Relaxed surfaces of Ag2HgSnS4 (I-42m)

Miller indices refer to the conventional cell with roughly a = 5.8 Å, c = 11.9 Å. A slab's termination, or an adsorbate's site, needn't be the most stable one. Unless it was free, the lattice is the bulk crystal's, which may come from another functional.

A (001) slab (6 Ag, 3 Hg, 12 S and 3 Sn atoms), relaxed in r2SCAN:
24
Lattice="5.7539 0 0 0 5.7539 0 0 0 32.3198" pbc="T T F"
Ag 0 2.877 8.402
S 4.006 1.34 8.677
S 1.748 4.414 8.677
Hg 0 0 10.085
Sn 2.877 2.877 10.205
S 1.463 1.525 11.641
S 4.291 4.229 11.641
Ag 2.877 0 13.103
Ag 0 2.877 13.236
S 4.365 1.349 14.698
S 1.389 4.404 14.698
Sn 0 0 16.16
Hg 2.877 2.877 16.16
S 1.389 1.349 17.621
S 4.365 4.404 17.621
Ag 0 2.877 19.084
Ag 2.877 0 19.216
S 4.291 1.525 20.679
S 1.463 4.229 20.679
Sn 2.877 2.877 22.115
Hg 0 0 22.235
S 1.748 1.34 23.643
S 4.006 4.414 23.643
Ag 0 2.877 23.918

A (001) slab (6 Ag, 3 Hg, 12 S and 3 Sn atoms), relaxed in r2SCAN with the first 12 atoms held:
24
Lattice="5.7539 0 0 0 5.7539 0 0 0 30.8598" pbc="T T F"
S 4.246 1.508 11.713
S 1.508 4.246 11.713
Hg 0 0 13.173
Sn 2.877 2.877 13.173
S 1.508 1.508 14.633
S 4.246 4.246 14.633
Ag 2.877 0 16.16
Ag 0 2.877 16.16
S 4.384 1.369 17.687
S 1.369 4.384 17.687
Sn 0 0 19.147
Hg 2.877 2.877 19.147
Sn 0 0 6.935
Hg 2.877 2.877 7.695
S 1.199 1.199 8.709
S 4.555 4.555 8.709
Ag 2.877 0 10.197
Ag 0 2.877 10.197
S 1.351 1.351 20.604
S 4.402 4.402 20.604
Ag 2.877 0 22.233
Ag 0 2.877 22.233
S 3.597 2.157 23.292
S 2.157 3.597 23.292

A (101) slab (12 Ag, 6 Hg, 24 S and 6 Sn atoms), relaxed in r2SCAN with the first 22 atoms held:
48
Lattice="7.2273 0 0 -2.6464 10.5567 0 0 0 29.9519" pbc="T T F"
S 0.116 1.593 11.659
S 2.407 6.871 11.659
Hg 4.937 0.994 12.384
Hg 0 6.272 12.384
S 3.73 3.161 13.109
S -1.207 8.439 13.109
Ag 1.323 2.562 13.68
Ag 3.614 7.84 13.68
S 0.006 4.626 14.376
S 2.297 9.905 14.376
Sn 4.937 4.13 14.976
Sn 0 9.408 14.976
S 1.44 0.868 15.576
S 3.73 6.146 15.576
Ag 6.26 0.42 16.272
Ag 1.323 5.698 16.272
S 5.053 2.587 16.843
S 0.116 7.865 16.843
Hg 2.646 1.988 17.568
Hg 4.937 7.266 17.568
S 1.44 4.155 18.293
S 3.73 9.433 18.293
S 1.153 7.831 7.665
S 5.995 2.376 7.914
Hg 6.732 0.197 8.333
S 2.155 3.802 8.929
Ag -0.483 6.666 8.902
Ag 3.741 1.97 9.143
S 4.603 8.621 9.152
Sn 2.181 8.303 9.709
Sn 0.049 3.236 9.854
S 5.87 5.117 10.501
S 1.095 10.404 10.451
Ag 3.344 4.537 10.994
Ag -1.373 9.93 11.007
Ag 1.336 8.761 18.901
Ag 6.254 3.407 18.962
S 4.903 5.569 19.497
S 2.731 0.335 19.551
Sn 0.377 0.065 20.079
Sn 2.641 4.879 20.252
S 1.267 6.943 20.777
Ag 4.095 1.97 20.967
S 6.526 1.955 20.972
Ag -1.259 7.167 21.006
Hg 3.079 8.135 21.654
S 2.797 3.66 22.197
S -2.115 9.189 22.151
